Relaxed surfaces of Ti4ON (I41md)

Miller indices refer to the conventional cell with roughly a = 7.0 Å, c = 6.0 Å. A slab's termination, or an adsorbate's site, needn't be the most stable one. Unless it was free, the lattice is the bulk crystal's, which may come from another functional.

A (101) slab (4 N, 4 O and 16 Ti atoms), relaxed in RPBE with the first 16 atoms held:
24
Lattice="5.8517 0 0 -1.5834 5.6334 0 0 0 22.9945" pbc="T T F"
O 5.244 0.461 6.072
Ti 3.585 1.717 6.238
Ti 0.672 2.072 6.449
Ti 2.456 4.426 6.449
Ti -0.491 4.806 6.586
N 2.343 2.659 7.483
Ti 5.219 0.48 8.434
Ti 2.267 0.889 8.609
Ti 4.026 3.21 8.609
N -0.564 4.861 8.62
Ti 1.1 3.6 8.812
O 3.952 1.44 9.782
Ti -0.658 4.933 10.713
Ti -0.225 1.989 10.947
O 1.026 3.657 10.935
Ti 2.293 5.312 10.947
Ti 2.704 2.385 11.149
N 5.552 0.227 12.089
Ti 0.957 3.709 13.09
Ti 1.392 0.759 13.157
Ti 4.23 1.229 13.245
Ti 3.914 4.088 13.157
N 2.614 2.453 13.364
O -0.322 4.678 14.183

A (101) slab with N added as an adsorbate (5 N, 4 O and 16 Ti atoms), relaxed in RPBE with the first 13 atoms held:
25
Lattice="5.8517 0 0 -1.5834 5.6334 0 0 0 22.9945" pbc="T T F"
O -0.331 4.684 6.312
N 2.603 2.461 7.129
Ti 4.217 1.238 7.246
Ti 1.375 0.765 7.34
Ti 3.904 4.102 7.34
Ti 0.948 3.716 7.406
N 5.529 0.244 8.415
Ti 2.701 2.387 9.34
Ti -0.225 1.989 9.547
Ti 2.293 5.312 9.547
O 1.026 3.657 9.56
Ti -0.658 4.933 9.782
O 3.952 1.44 10.713
Ti 1.154 3.669 11.676
Ti 2.198 0.921 11.801
N -0.551 4.859 11.884
Ti 4.096 3.159 11.992
Ti 5.143 0.381 12.055
N 2.24 2.57 13.028
Ti -0.431 4.902 13.943
Ti 0.422 2.14 13.983
Ti 2.65 4.217 14.145
Ti 3.476 1.492 14.237
O 5.222 0.368 14.368
N 4.504 3.201 14.381

A (101) slab with N added as an adsorbate (5 N, 4 O and 16 Ti atoms), relaxed in RPBE with the first 16 atoms held:
25
Lattice="5.8517 0 0 -1.5834 5.6334 0 0 0 22.9945" pbc="T T F"
O 5.244 0.461 6.072
Ti 3.585 1.717 6.238
Ti 0.672 2.072 6.449
Ti 2.456 4.426 6.449
Ti -0.491 4.806 6.586
N 2.343 2.659 7.483
Ti 5.219 0.48 8.434
Ti 2.267 0.889 8.609
Ti 4.026 3.21 8.609
N -0.564 4.861 8.62
Ti 1.1 3.6 8.812
O 3.952 1.44 9.782
Ti -0.658 4.933 10.713
Ti -0.225 1.989 10.947
O 1.026 3.657 10.935
Ti 2.293 5.312 10.947
Ti 2.668 2.345 11.131
N 5.509 0.11 12.077
Ti 1.026 3.855 13.127
Ti 4.049 3.946 13.171
Ti 1.121 0.961 13.259
Ti 4.084 1.097 13.259
N -0.342 2.408 13.304
N 2.557 2.454 13.352
O -0.2 4.953 14.222
